Relaxed crystal structures

Ba2Pd12Bi7 (P-3), relaxed in r2SCAN+rVV10:
{"group": "P-3", "cell": {"a": 10.55, "c": 4.754}, "sites": [["Ba", "2d", "1/3", "2/3", 0.2833], ["Pd", "6g", 0.0573, 0.4333, 0.6966], ["Pd", "6g", 0.1218, 0.8734, 0.3283], ["Bi", "1a", 0, 0, 0], ["Bi", "6g", 0.0968, 0.7055, 0.8085]]}

Li2BaBi2 (P4/nmm), relaxed in r2SCAN+rVV10:
{"group": "P4/nmm", "origin": 2, "cell": {"a": 4.84, "c": 11.886}, "sites": [["Li", "2a", 0.75, 0.25, 0], ["Li", "2c", 0.25, 0.25, 0.3613], ["Ba", "2c", 0.25, 0.25, 0.7602], ["Bi", "2b", 0.75, 0.25, 0.5], ["Bi", "2c", 0.25, 0.25, 0.1312]]}

Ba8AuBi5 (I-4), relaxed in r2SCAN+rVV10:
{"group": "I-4", "cell": {"a": 10.54, "c": 10.526}, "sites": [["Ba", "8g", 0.074, 0.181, 0.3108], ["Ba", "8g", 0.074, 0.3264, 0.9501], ["Au", "2a", 0, 0, 0], ["Bi", "2c", 0, 0.5, 0.25], ["Bi", "8g", 0.1281, 0.2514, 0.6291]]}

Ba3Ag4Bi4 (Immm), relaxed in r2SCAN+rVV10:
{"group": "Immm", "cell": {"a": 5.152, "b": 7.645, "c": 16.569}, "sites": [["Ba", "2a", 0, 0, 0], ["Ba", "4j", 0.5, 0, 0.3668], ["Ag", "8l", 0, 0.315, 0.3317], ["Bi", "4h", 0, 0.1976, 0.5], ["Bi", "4i", 0, 0, 0.218]]}

Ba8Bi5S (I-4), relaxed in r2SCAN+rVV10:
{"group": "I-4", "cell": {"a": 10.419, "c": 10.521}, "sites": [["Ba", "8g", 0.0673, 0.1931, 0.2985], ["Ba", "8g", 0.0738, 0.3238, 0.9461], ["Bi", "2a", 0, 0, 0], ["Bi", "8g", 0.1248, 0.2499, 0.6236], ["S", "2c", 0, 0.5, 0.25]]}

Ba8Bi5S (I-4), relaxed in r2SCAN:
{"group": "I-4", "cell": {"a": 10.503, "c": 10.626}, "sites": [["Ba", "8g", 0.0658, 0.1948, 0.2995], ["Ba", "8g", 0.0739, 0.3225, 0.9433], ["Bi", "2a", 0, 0, 0], ["Bi", "8g", 0.1256, 0.2502, 0.6229], ["S", "2c", 0, 0.5, 0.25]]}

Ba3Bi5 (Fdd2), relaxed in r2SCAN+rVV10:
{"group": "Fdd2", "cell": {"a": 7.11, "b": 21.784, "c": 15.981}, "sites": [["Ba", "8a", 0, 0, 0], ["Ba", "16b", 0.0331, 0.1673, 0.5124], ["Bi", "8a", 0, 0, 0.4416], ["Bi", "16b", 0.0274, 0.1598, 0.0887], ["Bi", "16b", 0.0893, 0.1948, 0.9025]]}

Li2BaBi2 (I4/mmm), relaxed in r2SCAN+rVV10:
{"group": "I4/mmm", "cell": {"a": 4.871, "c": 12.067}, "sites": [["Ba", "2a", 0, 0, 0], ["Li", "4d", 0, 0.5, 0.25], ["Bi", "4e", 0, 0, 0.3736]]}

Ba3Bi5 (Cmcm), relaxed in r2SCAN+rVV10:
{"group": "Cmcm", "cell": {"a": 11.258, "b": 8.649, "c": 12.332}, "sites": [["Ba", "4c", 0, 0.6185, 0.25], ["Ba", "8e", 0.1967, 0, 0], ["Bi", "4c", 0, 0.0315, 0.25], ["Bi", "8f", 0, 0.3392, 0.4591], ["Bi", "8g", 0.2087, 0.269, 0.25]]}
